Relaxed surfaces of HgGa4As4Se (Imm2)

Miller indices refer to the conventional cell with roughly a = 4.0 Å, b = 20.4 Å, c = 5.7 Å. A slab's termination, or an adsorbate's site, needn't be the most stable one. Unless it was free, the lattice is the bulk crystal's, which may come from another functional.

A (010) slab (8 As, 8 Ga, 2 Hg and 2 Se atoms), relaxed in r2SCAN+rVV10 with the first 8 atoms held:
20
Lattice="4.0144 0 0 0 5.7723 0 0 0 32.3638" pbc="T T F"
As 0 4.285 12.902
Ga 2.007 2.911 12.98
Se 2.007 1.681 15.115
Hg 0 5.562 15.115
Ga 2.007 2.911 17.249
As 0 4.285 17.327
As 2.007 1.382 19.166
Ga 0 5.743 19.274
As 2.007 1.568 6.863
Ga 0 0.371 7.5
Ga 2.007 2.835 8.984
As 0 4.265 9.013
As 2.007 1.408 11.029
Ga 0 5.757 10.981
Ga 2.007 2.859 21.126
As 0 4.287 21.26
As 2.007 1.378 23.073
Ga 0 0.004 23.245
Hg 2.007 3.252 24.748
Se 0 4.81 25.464

A (010) slab (16 As, 16 Ga, 4 Hg and 4 Se atoms), relaxed in r2SCAN+rVV10:
40
Lattice="7.031 0 0 2.4468 6.5915 0 0 0 34.4981" pbc="T T F"
Se 7.515 2.788 6.843
Hg 5.258 2.658 7.76
As 8.345 5.897 8.947
Ga 8.142 3.461 9.053
As 3.362 2.394 9.34
Ga 3.747 0.019 9.666
Ga 6.871 0.02 11.083
As 7.013 2.487 11.068
As 4.599 5.689 11.192
Ga 4.678 3.233 11.264
Ga 8.17 3.308 13.062
As 8.194 5.764 13.137
Ga 5.869 6.563 13.146
As 3.433 2.428 13.226
As 6.974 2.464 15.01
Ga 6.989 0.032 15.075
Ga 4.695 3.308 15.136
As 4.673 5.74 15.08
Hg 8.027 3.194 17.215
Se 8.428 5.916 17.219
Se 3.689 2.621 17.279
Hg 5.735 6.49 17.283
Ga 6.987 0.012 19.363
As 6.965 2.444 19.418
Ga 4.696 3.328 19.424
As 4.682 5.76 19.488
As 8.172 5.724 21.273
Ga 3.431 0.012 21.436
As 3.456 2.468 21.361
Ga 8.161 3.267 21.352
Ga 9.417 6.529 23.234
As 6.891 2.393 23.306
Ga 4.579 3.315 23.415
As 4.721 5.782 23.43
Ga 1.455 3.314 24.832
As 8.1 5.69 25.158
Ga 3.403 0.165 25.445
As 3.606 2.601 25.551
Hg 2.966 5.953 26.738
Se 5.223 6.084 27.655

A (152) slab (24 As, 24 Ga, 6 Hg and 6 Se atoms), relaxed in r2SCAN+rVV10 with the first 20 atoms held:
60
Lattice="9.8885 0 0 3.2045 11.7446 0 0 0 24.61" pbc="T T F"
Hg 9.821 7.154 11.132
As 2.547 0.029 11.227
Ga 6.667 2.307 11.215
As 9.121 2.413 11.247
Ga 3.384 4.624 11.248
As 5.816 4.585 11.161
Ga 0.093 0.11 11.303
Ga 6.644 9.493 11.347
As 9.075 9.589 11.337
Se 2.666 6.973 11.447
Ga 3.407 1.138 13.246
As 2.556 3.416 13.192
Hg 6.562 5.985 13.163
As 5.861 1.244 13.278
Ga 10.013 3.455 13.279
As 12.38 10.605 13.258
Ga 9.926 10.686 13.334
Ga 3.384 8.324 13.378
As 5.816 8.42 13.368
Se 9.295 5.804 13.478
As 2.529 6.975 6.711
As 2.52 0.435 6.973
As 9.132 2.522 6.977
As 5.845 4.838 6.981
Se 9.341 9.385 7.257
Ga 3.508 4.972 7.608
Hg 6.671 9.947 7.64
Ga 0.206 0.437 7.695
Ga 6.824 2.715 7.678
Ga 10.24 7.173 7.669
Hg 3.187 8.202 8.924
Ga 9.893 3.454 9.136
Ga 6.596 5.731 9.14
Ga 3.286 1.231 9.182
As 5.765 1.163 9.205
As 9.045 5.733 9.151
As 2.46 3.557 9.255
Ga 9.92 10.644 9.292
As 12.355 10.674 9.319
Se 5.907 8.101 9.402
As 9.192 2.253 15.223
As 2.591 0.048 15.288
As 9.097 9.411 15.258
Ga 3.321 11.704 15.34
Ga 6.764 2.28 15.359
Hg 3.173 4.593 15.417
As 2.542 7.128 15.356
Ga 6.641 9.492 15.417
Se 5.971 4.635 15.52
Ga 9.999 7.127 15.505
Ga 10.205 10.89 16.823
Ga 3.726 1.459 16.895
Ga 7.001 6.335 16.904
Ga 3.59 8.65 16.877
Hg 9.947 3.947 16.977
As 6.056 1.276 17.495
As 5.916 8.42 17.506
As 12.522 10.772 17.522
As 9.27 6.29 17.692
Se 2.711 3.38 17.77

A (100) slab (24 As, 24 Ga, 6 Hg and 6 Se atoms), relaxed in r2SCAN+rVV10:
60
Lattice="5.7723 0 0 0 20.3581 0 0 0 24.1761" pbc="T T F"
As 4.155 2.34 6.702
As 4.155 18.018 6.702
As 4.182 6.211 6.891
Se 4.637 10.179 6.878
As 4.182 14.148 6.891
Hg 5.142 0 7.111
Ga 5.422 4.199 7.513
Ga 5.422 16.159 7.513
Ga 5.491 8.051 7.678
Ga 5.491 12.307 7.678
Se 1.739 0 8.826
Ga 3.024 2.121 8.851
Ga 3.024 18.237 8.851
Ga 2.959 6.035 9.039
Hg 2.846 10.179 9.004
Ga 2.959 14.323 9.039
As 1.489 4.062 9.084
As 1.489 16.296 9.084
As 1.524 8.007 9.237
As 1.524 12.351 9.237
Hg 5.711 0 10.889
As 4.367 2.196 10.921
As 4.367 18.162 10.921
Ga 0.046 4.155 11.089
As 4.352 6.145 11.091
As 4.352 14.213 11.091
Ga 0.046 16.204 11.089
Se 4.624 10.179 11.159
Ga 0.119 8.066 11.262
Ga 0.119 12.292 11.262
Ga 3.005 2.113 12.914
Ga 3.005 18.245 12.914
Se 1.738 0 13.017
As 1.466 4.034 13.085
Ga 2.932 6.025 13.088
Ga 2.932 14.334 13.088
As 1.466 16.324 13.085
As 1.481 7.983 13.255
Hg 2.825 10.179 13.287
As 1.481 12.375 13.255
As 4.41 2.172 14.939
As 4.41 18.186 14.939
Ga 0.073 4.144 15.137
As 4.375 6.117 15.092
As 4.375 14.241 15.092
Ga 0.073 16.214 15.137
Hg 5.732 0 15.172
Ga 0.138 8.058 15.325
Se 4.625 10.179 15.35
Ga 0.138 12.3 15.325
Ga 2.605 2.128 16.498
Ga 2.605 18.23 16.498
Ga 2.536 5.98 16.663
Ga 2.536 14.378 16.663
Hg 2.256 10.179 17.065
Se 1.751 0 17.298
As 1.295 3.969 17.285
As 1.295 16.39 17.285
As 1.269 7.839 17.474
As 1.269 12.519 17.474

A (110) slab (24 As, 24 Ga, 6 Hg and 6 Se atoms), relaxed in r2SCAN+rVV10 with the first 22 atoms held:
60
Lattice="10.769 0 0 3.094 11.1222 0 0 0 25.9557" pbc="T T F"
Hg 10.077 0.41 11.009
Hg 11.624 5.971 11.009
As 1.742 1.059 11.437
As 3.289 6.62 11.437
Ga 4.738 4.704 11.813
Ga 6.285 10.265 11.813
As 5.447 0.046 12.194
As 6.994 5.607 12.194
Ga 8.396 3.63 12.565
Ga 9.943 9.191 12.565
Se 10.743 4.254 12.978
Se 12.29 9.815 12.978
Ga 1.662 2.507 13.391
Ga 3.209 8.068 13.391
As 3.884 3.476 13.762
As 5.431 9.037 13.762
Ga 5.349 1.539 14.142
Ga 6.896 7.1 14.142
As 7.58 2.431 14.519
As 9.127 7.992 14.519
Hg 9.329 0.618 14.947
Hg 10.876 6.18 14.947
As 2.328 0.867 7.228
As 4.123 6.692 7.279
Hg 2.096 5.398 7.823
As 6.289 0.021 8.049
As 7.765 5.636 8.011
Ga 7.014 10.603 8.227
Ga 5.461 4.962 8.335
Se 13.06 9.753 8.826
Se 11.289 3.847 9.04
Ga 8.865 3.837 9.054
Ga 10.714 9.448 9.104
Ga 2.361 2.001 9.261
Ga 3.882 7.952 9.426
As 4.52 3.273 9.813
As 6.163 8.863 9.793
Ga 6.01 1.315 10.129
Ga 7.593 6.908 10.168
As 8.251 2.168 10.622
As 9.857 7.752 10.577
As 2.566 6.76 15.342
As 1.002 1.218 15.372
Ga 4.048 4.871 15.799
Ga 5.593 10.442 15.818
As 4.783 0.204 16.14
As 6.285 5.825 16.157
Ga 7.747 3.86 16.538
Ga 9.116 9.139 16.684
Ga 1.103 3.107 16.843
Ga 2.948 8.509 16.914
Se 11.623 9.777 16.915
Se 10.043 4.589 17.14
Ga 4.766 2.16 17.596
Ga 6.55 7.717 17.739
As 3.119 3.896 17.885
As 4.83 9.445 17.97
Hg 7.896 0.773 18.142
As 6.821 2.931 18.661
As 8.616 8.124 18.726
